Relaxed structures: amorphous Hf45Si36Mg13Al6 oxide

A learned potential made each cell by melting and quenching, and DFT then relaxed it at 0 K.

A cell of the glass, with its volume free (Al2Hf16Mg5O66Si13), relaxed in r2SCAN+rVV10:
102
Lattice="10.807 0 0 0 10.807 0 0 0 10.807" pbc="T T T"
O 10.65 0.625 0.009
O 0.572 4.565 0.014
O 8.073 5.556 0.188
O 6.034 8.057 0.208
Hf 1.995 0.418 0.354
Hf 0.056 2.694 0.351
O 9.226 7.937 0.526
Si 5.249 0.909 0.551
O 4.709 2.489 0.718
Hf 4.489 6.741 0.683
O 3.076 8.017 1.298
O 8.461 0.359 1.356
Si 7.555 5.248 1.704
O 0.518 8.838 1.713
O 1.389 1.974 1.819
O 6.059 5.897 1.835
O 5.818 0.69 2.048
O 10.021 2.919 2.237
O 7.387 3.686 2.172
O 3.46 5.528 2.226
Si 2.059 8.853 2.239
O 2.476 10.462 2.177
O 0.819 6.231 2.381
Hf 9.972 7.335 2.362
Mg 5.888 2.548 2.729
O 8.792 5.687 2.66
O 7.659 8.615 2.86
Si 2.055 5.455 3.018
Hf 7.624 10.663 3.031
Si 0.632 2.677 3.153
O 1.649 3.928 3.426
Al 8.637 3.319 3.465
Mg 5.033 5.518 3.506
O 4.61 7.459 3.845
O 7.687 1.765 3.922
O 2.14 8.686 3.853
Mg 2.46 0.153 4.108
O 4.945 3.649 4.069
O 10.167 7.887 4.243
O 9.259 10.394 4.158
O 0.968 1.518 4.4
O 6.829 6.12 4.441
Hf 6.482 8.098 4.354
O 6.052 10.144 4.399
O 10.212 3.275 4.487
O 2.381 6.025 4.571
O 3.926 1.317 4.794
O 7.763 3.864 5.047
Si 9.515 9.088 5.06
Si 4.437 2.778 5.324
Hf 3.328 7.843 5.283
Si 0.06 2.273 5.625
Si 7.283 5.255 5.729
O 8.021 8.502 5.666
O 3.249 9.961 5.708
Hf 5.244 0.046 6.049
Hf 7.805 2.016 6.112
O 5.685 2.096 6.189
O 5.225 8.253 6.226
O 3.4 3.531 6.321
O 9.728 1.463 6.366
Hf 1.961 5.126 6.372
O 8.588 5.794 6.532
O 10.1 9.485 6.517
O 0.941 3.197 6.614
O 5.952 5.339 6.643
O 0.377 6.311 6.703
O 7.187 0.154 6.873
O 3.414 6.427 6.877
Si 2.823 10.186 7.312
O 2.031 0.761 7.456
Si 9.77 6.335 7.465
O 7.909 3.209 7.631
O 2.204 8.75 7.621
Hf 8.374 9.396 7.551
Hf 5.313 6.901 7.793
O 4.35 10.402 7.912
Hf 2.407 2.601 8.176
O 9.165 7.583 8.317
O 1.824 4.62 8.468
O 6.637 8.524 8.464
O 10.015 5.235 8.726
O 4.191 2.807 8.928
O 6.835 6.024 8.923
Hf 7.963 4.298 9.232
Al 2.282 8.142 9.281
O 4.018 7.663 9.428
O 8.884 9.954 9.423
Si 0.746 5.37 9.465
O 1.131 6.902 9.623
Mg 5.219 9.539 9.604
O 1.742 2.147 9.997
O 6.47 3.418 10.064
Hf 7.708 7.506 10.096
O 1.642 9.57 10.114
O 9.099 2.762 10.165
Si 4.875 3.523 10.202
O 6.401 0.51 10.253
Hf 8.436 0.838 10.356
O 4.364 5.034 10.414
Mg 10.495 9.339 10.715
O 4.007 0.041 10.775

A cell of the glass, with its volume free (Al2Hf16Mg4O65Si13), relaxed in r2SCAN+rVV10:
100
Lattice="10.754 0 0 0 10.754 0 0 0 10.754" pbc="T T T"
Si 6.394 0.16 0.024
O 0.558 3.347 0.046
O 10.139 9.006 0.098
Hf 2.338 2.359 0.232
O 0.088 5.85 0.17
O 7.172 6.499 0.233
O 5.249 9.746 0.222
O 1.826 8.218 0.354
Hf 8.099 8.201 0.678
O 5.376 4.38 1.107
O 3.035 0.691 1.238
O 0.496 0.818 1.247
O 6.336 1.245 1.227
O 9.087 4.461 1.427
O 4.321 7.689 1.43
O 2.62 3.841 1.636
Hf 0.775 4.694 1.697
Si 5.171 9.021 1.713
Mg 7.041 5.183 1.802
O 9.289 7.457 2.065
O 6.723 8.804 2.14
O 8.8 1.263 2.209
Hf 3.949 5.574 2.233
O 1.964 6.202 2.417
Si 10.39 1.339 2.507
Si 7.258 1.754 2.454
Si 3.512 0.574 2.81
O 7.296 3.339 2.786
O 4.674 10.149 2.764
O 10.692 2.937 2.884
O 5.679 6.004 3.277
O 10.565 5.421 3.392
O 3.933 1.959 3.486
Si 9.561 6.809 3.489
Hf 9.042 3.928 3.732
O 2.342 10.619 3.683
O 6.755 0.957 3.763
O 10.666 0.587 3.936
O 8.221 5.879 3.884
Mg 6.547 9.782 3.948
O 3.342 4.864 4.082
O 10.632 7.627 4.338
Hf 1.647 6.183 4.508
O 2.801 7.771 4.499
O 7.861 8.373 4.714
Si 1.322 0.497 4.782
O 5.315 8.541 4.752
Hf 6.415 6.761 5.029
Hf 3.437 3.141 5.133
O 8.154 2.803 5.226
Al 6.861 1.539 5.445
O 1.917 1.868 5.36
O 1.499 4.358 5.647
Si 3.959 8.143 5.57
O 9.774 4.82 5.747
O 5.346 2.393 5.827
Mg 0.18 8.646 5.905
O 7.165 10.571 5.968
O 4.562 6.684 6.078
O 1.135 10.303 6.079
Si 7.815 9.086 6.214
O 1.159 7.029 6.438
O 6.946 5.459 6.599
Si 0.275 4.189 6.699
O 3.502 9.155 6.719
O 9.31 9.098 6.867
O 3.785 3.997 7.035
Hf 8.313 4.027 6.956
O 6.967 7.965 7.023
O 10.136 3.035 7.407
O 3.8 1.179 7.62
O 7.109 2.49 7.657
Mg 4.191 5.801 7.736
Hf 2.472 10.532 7.787
Hf 4.941 2.678 7.903
O 0.656 5.054 8.047
Si 1.15 6.604 7.987
O 8.68 0.51 8.351
O 2.636 6.725 8.599
O 8.516 5.078 8.734
Hf 7.026 6.586 8.667
O 0.127 7.524 8.825
O 0.607 10.085 8.798
Si 7.732 1.628 8.92
Hf 9.461 9.552 8.879
O 5.592 4.687 9.035
O 5.18 7.245 8.954
O 8.253 7.995 9.341
O 6.235 1.06 9.418
O 3.074 9.553 9.445
O 1.998 1.095 9.55
O 3.939 3.089 9.928
O 8.39 2.583 10.016
Hf 3.657 7.747 10.11
Hf 9.549 4.194 10.278
Si 4.696 4.486 10.401
Al 0.328 7.508 10.598
O 3.639 5.689 10.742
Hf 1.401 10.202 10.683
O 7.811 10.157 10.675

A cell of the glass, with its volume free (Al2Hf16Mg5O64Si12), relaxed in r2SCAN+rVV10:
99
Lattice="10.5912 0 0 0 10.5912 0 0 0 10.5912" pbc="T T T"
O 5.483 0.415 0.041
O 5.964 5.639 0.002
Hf 9.37 1.488 0.362
Si 1.67 3.279 0.51
O 8.744 5.517 0.551
Al 7.315 6.627 0.817
O 3.244 6.653 0.895
Mg 4.289 5.033 1.029
O 2.608 1.808 1.108
Mg 3.904 8.553 1.139
O 0.428 6.581 1.207
O 7.932 0.37 1.303
O 0.308 2.521 1.348
Hf 1.609 10.48 1.389
Hf 4.547 1.379 1.464
O 7.065 8.328 1.474
O 8.337 2.824 1.562
O 5.269 3.252 1.581
Si 1.886 6.946 1.765
O 1.983 8.563 1.757
O 1.909 4.185 1.936
O 3.518 10.434 2.367
Mg 8.339 4.563 2.516
O 10.581 10.092 2.499
O 7.325 6.197 2.58
O 4.794 5.248 3.021
O 4.88 8.24 3.041
O 5.787 0.789 3.056
Hf 7.78 1.519 3.084
Si 5.417 3.76 3.144
Hf 0.639 3.477 3.275
O 2.121 6.497 3.302
Hf 6.94 7.93 3.514
O 6.929 3.432 3.585
O 9.833 2.07 3.705
O 9.982 5.022 3.719
O 8.328 9.377 3.684
Si 9.967 9.313 3.8
O 4.3 2.905 3.939
O 10.168 7.674 3.921
Hf 3.879 6.68 4.147
Hf 4.49 10.076 4.124
O 1.806 2.819 4.785
Si 9.876 6.312 4.779
O 5.825 6.774 5.028
O 8.021 1.085 5.053
Si 3.337 2.419 5.141
O 6.117 9.477 5.149
O 10.549 10.098 5.086
O 3.529 0.829 5.223
O 8.225 6.367 5.161
O 3.405 8.528 5.247
Hf 9.969 1.407 5.695
O 3.276 5.657 5.708
Si 6.849 5.939 5.953
O 6.385 4.386 6.068
O 0.081 6.253 6.145
O 9.619 3.275 6.367
Hf 7.019 0.061 6.483
O 3.99 3.176 6.502
O 6.054 1.727 6.599
Si 5.65 3.222 6.919
Si 3.233 8.535 6.85
O 8.907 0.263 7.218
Si 2.714 5.752 7.188
O 0.664 1.622 7.351
O 2.212 7.333 7.369
O 6.856 6.508 7.491
Mg 0.289 7.607 7.524
O 2.867 9.954 7.488
O 8.903 8.254 7.558
O 1.757 4.529 7.681
O 4.591 8.248 7.692
Hf 10.353 3.563 8.139
O 0.411 9.51 8.19
Si 9.398 9.67 8.218
O 3.958 5.586 8.271
O 8.738 4.948 8.406
O 6.436 10.089 8.387
O 5.635 3.513 8.518
Al 8.508 6.726 8.464
Hf 3.318 3.38 8.646
O 3.63 1.402 8.675
Hf 1.604 0.543 8.751
Hf 5.476 6.866 9
Hf 4.458 10.119 8.951
O 8.964 2.538 9.347
O 10.185 6.838 9.281
O 1.484 2.564 9.467
Mg 7.465 3.952 9.557
O 7.459 7.484 9.731
O 8.827 10.069 9.681
O 0.483 4.491 10.238
O 5.143 8.499 10.187
O 2.866 9.965 10.258
O 0.457 0.394 10.431
O 3.19 3.95 10.474
Hf 7.071 9.622 10.536
Si 10.27 5.85 10.58

A cell of the glass, with its volume free (Al2Hf16Mg4O65Si13), relaxed in r2SCAN+rVV10:
100
Lattice="10.6282 0 0 0 10.6282 0 0 0 10.6282" pbc="T T T"
O 0.058 6.556 0.035
O 8.257 2.518 0.168
Si 8.141 4.131 0.184
O 3.364 8.669 0.335
Hf 1.213 8.161 0.426
Hf 7.578 9.016 0.425
Hf 1.203 4.921 0.591
O 9.821 9.015 0.602
O 3.971 3.972 0.674
O 9.724 4.474 0.944
O 0.213 0.745 0.963
Si 1.346 1.893 1.061
O 2.346 6.537 1.249
Hf 4.317 7.039 1.342
O 2.827 1.379 1.369
Hf 4.699 2.141 1.547
O 7.595 5.165 1.452
O 6.04 8.141 1.595
O 5.501 0.35 1.803
O 1.032 3.048 2.181
O 1.2 9.038 2.261
O 7.917 9.947 2.268
O 6.172 3.288 2.414
Hf 9.918 10.098 2.359
O 5.174 5.762 2.516
Si 6.451 4.836 2.665
Hf 9.211 5.376 2.753
O 0.649 5.561 2.79
O 8.97 7.375 2.796
O 3.807 8.441 2.988
Hf 5.77 9.533 3.052
Si 2.294 8.831 3.472
O 10.322 0.971 3.695
O 4.502 2.142 3.771
Al 0.363 2.591 3.769
O 7.457 5.282 3.867
O 9.524 3.671 3.985
O 3.014 5.448 4.061
Si 1.503 5.987 4.094
Si 8.553 8.086 4.198
O 1.578 7.619 4.337
O 9.679 9.286 4.284
O 2.226 10.197 4.279
O 7.003 8.521 4.427
O 5.093 10.374 4.807
Si 5.513 2.822 4.91
O 5.239 4.407 4.932
Hf 3.26 1.07 5.037
O 1.681 2.439 4.957
O 7.129 2.579 4.994
Si 8.604 3.247 5.348
Si 4.005 5.369 5.371
O 0.662 5.529 5.409
O 8.859 7.124 5.453
Hf 10.006 0.234 5.691
O 9.66 2.181 5.93
O 4.674 6.649 6.042
Mg 6.74 6.717 6.002
O 4.693 2.227 6.208
O 8.229 10.489 6.211
Mg 1.341 3.82 6.448
O 8.516 4.497 6.376
Hf 0.088 7.332 6.387
Hf 6.353 10.014 6.413
O 3.034 4.8 6.554
O 0.495 9.393 6.591
O 3.21 0.19 6.8
O 1.963 7.34 7.236
O 6.522 8.303 7.191
O 6.767 5.682 7.747
Hf 2.209 9.354 7.767
O 5.921 0.618 7.913
Si 7.807 4.466 7.866
O 2.288 2.361 7.956
O 7.412 2.916 8.023
O 0.196 3.798 8.007
O 9.856 7.019 8.009
Hf 3.345 6.071 8.148
Hf 4.17 1.778 8.231
O 0.059 1.097 8.481
O 3.855 8.207 8.49
O 4.396 3.99 8.63
Si 0.818 2.503 8.665
Mg 6.333 7.305 8.839
O 3.492 10.613 9.222
O 8.678 4.842 9.311
Hf 7.107 1.565 9.439
O 1.094 9.234 9.408
O 2.098 5.46 9.481
Al 9.34 6.513 9.534
Si 4.24 9.274 9.724
O 8.141 10.527 9.825
Mg 10.148 10.498 9.83
O 5.821 9.109 9.885
O 4.791 6.177 10
O 7.91 7.346 10.048
O 5.222 1.836 10.121
Si 4.934 4.468 10.081
O 6.501 4.163 10.24
O 1.194 2.843 10.321

A cell of the glass, with its volume free (Al2Hf16Mg5O66Si13), relaxed in r2SCAN+rVV10:
102
Lattice="10.9615 0 0 0 10.9615 0 0 0 10.9615" pbc="T T T"
Hf 4.55 9.919 0.161
O 5.724 2.837 0.266
O 10.732 5.957 0.415
O 2.742 10.843 0.393
O 8.046 5.145 0.594
O 8.896 8.244 0.74
O 1.166 2.642 0.823
Si 1.242 6.497 0.753
Si 9.138 9.75 1.009
Si 2.246 3.872 1.108
Hf 6.277 4.378 1.27
O 6.414 7.068 1.347
O 1.343 7.938 1.532
Mg 2.503 1.379 1.694
O 1.865 5.314 1.749
Mg 8.486 6.752 1.782
O 5.456 10.188 1.805
O 8.038 10.523 1.905
O 10.546 9.875 2.02
O 3.307 3.152 2.101
Si 0.325 8.494 2.628
O 7.228 3.474 2.743
O 9.449 1.996 2.834
O 5.074 5.233 2.781
Si 6.726 10.315 2.81
O 10.276 7.293 2.945
O 1.668 0.899 3.309
Hf 5.654 7.089 3.264
O 3.973 8.166 3.271
Hf 10.597 0.585 3.383
Si 8.603 3.2 3.486
O 9.617 4.452 3.474
O 6.494 0.763 3.599
O 7.746 6.61 3.722
Mg 3.881 4.044 3.844
O 6.679 9.043 3.791
O 1.023 9.112 3.975
O 3.971 0.138 4.389
Hf 9.646 6.129 4.471
O 9.253 10.533 4.452
Si 5.338 1.017 4.711
Hf 3.152 9.206 4.702
O 4.83 2.559 4.783
O 8.287 2.785 5.109
O 0.204 0.89 5.342
Hf 2.163 1.309 5.287
O 2.155 3.287 5.294
O 5.571 7.097 5.33
Mg 7.422 7.98 5.319
O 9.446 8.009 5.506
O 3.867 5.119 5.708
Mg 8.234 0.745 5.769
O 2.929 7.478 5.821
Hf 10.623 9.707 5.793
O 0.19 5.968 5.917
O 6.17 0.603 6.074
O 8.737 5.248 6.147
Si 4.337 6.612 6.235
O 1.735 10.019 6.197
Si 8.014 3.833 6.427
Hf 1.733 4.883 6.626
O 4.101 9.465 6.582
O 6.444 3.979 6.682
O 3.583 1.288 6.78
Hf 4.641 3.121 6.871
O 9.388 10.69 7.069
O 7.623 7.356 7.173
Hf 9.69 6.925 7.418
O 0.192 8.513 7.464
O 8.75 2.968 7.592
Hf 2.337 8.543 7.607
O 4.503 6.813 7.839
Hf 5.017 10.899 7.755
O 0.79 3.823 7.941
O 3.401 4.178 8.003
O 1.994 6.505 7.952
O 6.527 9.603 8.079
O 5.444 2 8.331
Si 7.374 8.302 8.452
O 8.957 8.591 8.791
O 10.446 1.402 8.937
O 9.425 5.823 8.92
Hf 10.1 10.229 8.901
O 3.428 9.944 8.996
Si 9.143 2.405 9.065
O 2.164 1.35 9.272
Hf 3.442 5.717 9.314
O 1.041 9.831 9.426
Hf 0.953 2.866 9.628
O 7.877 1.743 9.72
O 6.884 7.444 9.713
Si 2.248 10.818 9.769
Al 6.174 1.818 9.925
O 5.521 0.164 9.976
O 9.899 3.49 10.061
O 2.541 4.125 10.455
Al 9.455 5.171 10.501
O 2.217 6.752 10.475
O 5.178 5.542 10.568
O 4.573 8.04 10.663
O 9.493 10.651 10.712
Si 5.816 7.026 10.801

A cell of the glass, with its volume free (Al2Hf16Mg5O66Si13), relaxed in r2SCAN+rVV10:
102
Lattice="10.8129 0 0 0 10.8129 0 0 0 10.8129" pbc="T T T"
O 6.503 8.154 0.005
Si 3.495 3.328 0.127
Mg 7.902 6.555 0.073
O 6.346 5.28 0.175
O 8.182 3.074 0.345
Hf 8.555 0.972 0.541
O 1.91 6.511 0.538
Hf 0.495 5.089 0.666
O 3.712 1.898 0.833
O 3.954 4.555 1.174
O 9.358 5.617 1.311
Si 0.234 9.683 1.44
Si 5.393 5.316 1.462
O 6.862 10.449 1.472
Hf 5.298 0.988 1.622
O 9.829 10.723 1.663
O 5.028 6.841 1.81
O 4.362 9.957 1.858
O 7.844 7.606 2.043
Hf 6.108 8.594 1.967
O 1.671 10.19 2.038
O 10.399 3.162 2.085
Hf 8.519 3.781 2.159
O 10.705 8.267 2.171
Mg 2.865 6.273 2.267
O 6.263 4.359 2.501
O 1.199 5.159 2.601
O 7.929 1.841 2.803
Si 2.994 9.621 2.776
Hf 9.515 6.959 2.948
O 2.936 8.058 3.085
O 5.095 1.796 3.433
Hf 1.027 3.357 3.515
O 3.021 3.193 3.558
O 8.819 4.979 3.733
O 4.038 5.614 3.846
O 1.381 1.366 4.048
Hf 4.947 3.938 4.098
O 5.838 8.551 4.146
O 7.84 10.299 4.191
O 3.353 10.382 4.169
Si 8.136 1.1 4.261
Mg 4.062 7.443 4.538
Hf 3.347 1.494 4.648
O 8.214 7.604 4.582
O 9.665 1.427 4.782
O 10.46 6.565 4.819
Si 7.278 8.914 4.823
O 6.535 4.827 5.254
O 0.31 9.284 5.276
O 0.801 3.663 5.433
Hf 0.419 0.362 5.547
Hf 8.692 5.715 5.527
O 7.386 1.737 5.566
O 4.41 2.926 5.833
O 2.673 7.538 6.061
O 2.237 1.001 6.442
Hf 0.602 7.649 6.357
O 4.469 5.873 6.528
O 7.35 9.057 6.469
Si 5.975 5.313 6.681
O 8.906 4.204 6.798
Hf 8.826 2.162 6.931
Si 1.155 4.039 6.95
O 7.031 6.511 6.961
O 9.363 7.134 7.088
O 10.109 0.595 7.244
O 0.58 5.558 7.175
Si 3.518 6.937 7.328
Si 7.923 7.824 7.358
O 2.603 3.817 7.551
Al 4.248 3.279 7.671
O 5.855 4.179 7.802
O 0.117 3.136 7.903
O 4.688 7.93 7.902
Si 2.844 0.778 7.954
O 3.276 10.044 7.957
O 4.293 1.528 8.099
O 0.644 8.688 8.094
O 7.528 2.201 8.414
O 2.559 6.582 8.525
Hf 9.893 5.08 8.615
Mg 6.065 0.977 8.934
O 7.893 8.214 8.886
Si 4.182 9.109 8.902
O 1.688 1.121 9.019
Mg -0.001 10.498 9.007
O 5.625 9.907 9.162
O 8.044 5.219 9.268
Al 0.575 2.458 9.648
O 4.488 3.552 9.65
Hf 6.751 3.681 9.763
Hf 1.498 7.758 9.836
Si 7.02 9.25 9.793
O 10.649 6.45 9.871
O 7.969 10.529 9.858
O 10.137 1.263 10.117
O 10.386 3.901 10.109
O 3.332 8.698 10.163
O 1.881 3.489 10.664
O 0.443 9.375 10.657
O 6.244 1.734 10.757
